Relaxed surfaces of WAl6O12 (R-3)

Miller indices refer to the conventional cell with roughly a = 4.8 Å, c = 25.8 Å. A slab's termination, or an adsorbate's site, needn't be the most stable one. Unless it was free, the lattice is the bulk crystal's, which may come from another functional.

A (0001) slab (12 Al, 24 O and 2 W atoms), relaxed in r2SCAN:
38
Lattice="4.7605 0 0 -2.3802 4.1227 0 0 0 31.4109" pbc="T T F"
Al 0 0 8.132
O 3.065 0.002 8.182
O 0.849 1.467 8.182
O 3.226 2.654 8.182
Al 2.38 1.374 9.182
Al 0 2.748 9.172
O -0.767 1.339 10.253
O 1.604 2.79 10.253
O -0.838 4.117 10.253
W 0 0 11.405
O 3.192 0.037 12.511
O 0.817 1.34 12.511
O 3.132 2.745 12.511
Al 0 2.748 13.384
Al 2.38 1.374 13.676
O -0.751 1.491 14.623
O 1.465 2.727 14.623
O -0.714 4.028 14.623
Al 0 0 15.428
Al 0 2.748 15.983
O 3.296 0.021 16.788
O 0.751 1.258 16.788
O 3.094 2.844 16.788
Al 2.38 1.374 17.735
Al 0 0 18.026
O 1.628 0.003 18.9
O 3.944 1.409 18.9
O 1.569 2.711 18.9
W 0 2.748 20.006
O 0.767 1.41 21.158
O -1.542 2.754 21.158
O 0.776 4.082 21.158
Al 0 0 22.239
Al 2.38 1.374 22.229
O 1.534 0.095 23.229
O 3.911 1.282 23.229
O 1.695 2.746 23.229
Al 0 2.748 23.278

A (11-26) slab (30 Al, 60 O and 5 W atoms), relaxed in r2SCAN:
95
Lattice="8.2454 0 0 2.7485 9.8403 0 0 0 25.7237" pbc="T T F"
O 4.199 2.28 6.954
O 7.078 2.508 6.982
O 6.205 9.549 7.415
Al 2.782 1.549 7.497
O 1.762 3.245 7.533
Al 5.669 1.849 7.637
Al 8.522 2.306 7.789
O 1.229 0.791 7.852
O 5.884 0.055 8.071
W 7.058 8.842 8.792
O 7.069 7.004 8.869
Al 2.515 3.744 9.04
O 2.846 1.971 9.452
O 8.111 1.938 9.555
O 5.647 2.061 9.562
O 4.159 6.882 9.602
O 9.644 6.946 9.582
Al 6.794 0.498 9.732
Al 1.365 0.733 9.742
O 6.844 4.6 9.694
O 4.072 4.252 9.789
Al 5.337 5.553 9.797
Al 8.262 5.768 9.786
O 9.457 4.425 9.942
O 2.781 9.247 9.858
O 5.591 9.245 9.899
O 8.166 9.232 10.238
W 2.76 7.491 10.65
Al 4.192 2.346 10.673
Al 6.956 2.986 10.686
O 6.849 0.946 11.554
O 2.708 5.797 11.606
O 5.49 5.824 11.613
O 8.195 5.818 11.622
O 1.497 0.864 11.664
O 4.034 0.868 11.783
O 5.394 3.26 11.834
Al 1.371 4.449 11.802
Al 5.491 9.269 11.792
O 2.859 3.214 11.865
O 8.261 3.142 12.025
Al 4.058 4.675 11.986
O 4.094 8.127 12.046
O 9.644 8.165 11.974
Al 8.259 9.547 12.026
O 6.889 8.114 12.087
Al 8.234 1.22 12.699
W 6.871 6.386 12.862
Al 2.76 1.711 13.025
O 6.853 4.658 13.637
Al 5.484 3.225 13.697
O 1.403 4.645 13.678
Al 9.684 8.096 13.737
O 5.482 9.63 13.698
O 4.098 4.606 13.75
O 6.96 2.063 13.941
Al 8.252 3.503 13.931
Al 4.126 8.323 13.921
O 8.349 9.511 13.889
O 10.884 9.558 13.858
O 1.251 2.067 14.059
O 8.252 6.948 14.11
O 2.789 6.974 14.117
O 5.548 6.954 14.102
O 4.145 1.985 14.17
Al 6.787 9.785 15.038
Al 6.802 0.585 15.051
W 2.737 5.281 15.074
O 5.577 3.539 15.485
O 8.151 3.526 15.825
O 4.285 8.346 15.781
O 2.716 3.524 15.866
Al 5.48 7.004 15.938
Al 8.405 7.219 15.927
O 9.67 8.52 15.935
Al 1.384 2.198 15.982
Al 4.2 2.434 15.992
O 6.898 8.171 16.03
O 4.099 5.825 16.142
O 9.583 5.89 16.122
O 5.347 0.87 16.162
O 2.882 0.993 16.168
O 8.147 0.961 16.272
Al 2.981 9.028 16.684
W 6.685 3.93 16.932
O 6.673 5.768 16.854
O 5.11 2.876 17.653
Al 2.471 0.626 17.935
O 1.519 2.14 17.872
Al 5.324 1.083 18.086
Al 8.212 1.383 18.226
O 3.735 9.527 18.191
O 7.537 3.223 18.309
O 3.915 0.423 18.741
O 6.795 0.652 18.77
